Relaxed surfaces of RhO2 (Pa-3)

Miller indices refer to the conventional cell with roughly a = 4.8 Å. A slab's termination, or an adsorbate's site, needn't be the most stable one. Unless it was free, the lattice is the bulk crystal's, which may come from another functional.

A (111) slab with H added as an adsorbate (HO24Rh12), relaxed in RPBE with the first 20 atoms held:
37
Lattice="6.954 0 0 3.477 6.0223 0 0 0 22.0223" pbc="T T F"
O 4.435 0.564 5.964
O 1.748 1.9 5.964
O 4.248 3.559 5.964
O 0 0 6.631
O 6.954 4.015 6.819
Rh 3.477 2.007 6.893
Rh 7.062 1.987 6.97
Rh 5.143 4.935 6.97
Rh 8.656 5.123 6.97
O 2.729 0.365 7.925
O 5.273 2.181 7.925
O 2.428 3.476 7.925
O 7.732 1.565 8.759
O 4.444 4.566 8.759
O 8.687 5.913 8.759
O 6.954 4.015 9.577
Rh 0 0 9.761
Rh 3.477 0 9.761
Rh 1.738 3.011 9.761
Rh 5.215 3.011 9.761
O 3.476 2.009 9.946
O 1.739 0.144 10.764
O 5.993 1.455 10.766
O 2.693 4.472 10.783
O 7.987 2.578 11.618
O 5.173 3.897 11.556
O 7.683 5.645 11.614
Rh 5.267 1.083 12.543
Rh 3.46 4.04 12.538
Rh 1.761 0.933 12.562
Rh 6.864 4.026 12.614
O 3.494 2.032 12.699
O 3.476 6.016 12.923
O 6.139 2.473 13.552
O 5.993 5.497 13.581
O 8.669 4.023 13.698
H 8.681 4.765 14.331

A (111) slab with O added as an adsorbate (O25Rh12), relaxed in RPBE with the first 20 atoms held:
37
Lattice="6.954 0 0 3.477 6.0223 0 0 0 22.0223" pbc="T T F"
O 4.435 0.564 5.964
O 1.748 1.9 5.964
O 4.248 3.559 5.964
O 0 0 6.631
O 6.954 4.015 6.819
Rh 3.477 2.007 6.893
Rh 7.062 1.987 6.97
Rh 5.143 4.935 6.97
Rh 8.656 5.123 6.97
O 2.729 0.365 7.925
O 5.273 2.181 7.925
O 2.428 3.476 7.925
O 7.732 1.565 8.759
O 4.444 4.566 8.759
O 8.687 5.913 8.759
O 6.954 4.015 9.577
Rh 0 0 9.761
Rh 3.477 0 9.761
Rh 1.738 3.011 9.761
Rh 5.215 3.011 9.761
O 3.477 2.007 9.936
O 1.74 0.11 10.768
O 6 1.463 10.79
O 2.736 4.428 10.774
O 7.806 5.585 11.523
O 7.967 2.564 11.626
O 5.221 3.858 11.597
Rh 1.767 0.923 12.539
Rh 5.23 1.017 12.542
O 3.483 1.935 12.534
Rh 3.503 3.966 12.625
Rh 7.045 4.096 12.626
O 0.016 0.018 12.926
O 6.108 5.541 13.53
O 8.754 4.068 13.587
O 5.83 2.711 13.777
O 4.731 3.422 14.224

A (111) slab with O added as an adsorbate (O25Rh12), relaxed in RPBE with the first 20 atoms held:
37
Lattice="6.954 0 0 3.477 6.0223 0 0 0 22.0223" pbc="T T F"
O 4.435 0.564 5.964
O 1.748 1.9 5.964
O 4.248 3.559 5.964
O 0 0 6.631
O 6.954 4.015 6.819
Rh 3.477 2.007 6.893
Rh 7.062 1.987 6.97
Rh 5.143 4.935 6.97
Rh 8.656 5.123 6.97
O 2.729 0.365 7.925
O 5.273 2.181 7.925
O 2.428 3.476 7.925
O 7.732 1.565 8.759
O 4.444 4.566 8.759
O 8.687 5.913 8.759
O 6.954 4.015 9.577
Rh 0 0 9.761
Rh 3.477 0 9.761
Rh 1.738 3.011 9.761
Rh 5.215 3.011 9.761
O 3.48 2.009 9.94
O 1.754 0.165 10.783
O 5.989 1.453 10.763
O 2.699 4.456 10.755
O 7.982 2.585 11.597
O 5.156 3.856 11.574
O 7.684 5.669 11.602
Rh 3.365 4.03 12.545
Rh 5.282 1.096 12.551
Rh 6.949 4.03 12.609
Rh 1.737 0.956 12.716
O 3.514 2.032 12.657
O 10.395 6.009 12.858
O 8.667 4.119 13.548
O 6.155 2.493 13.566
O 5.941 5.357 13.579
O 1.394 1.774 14.25
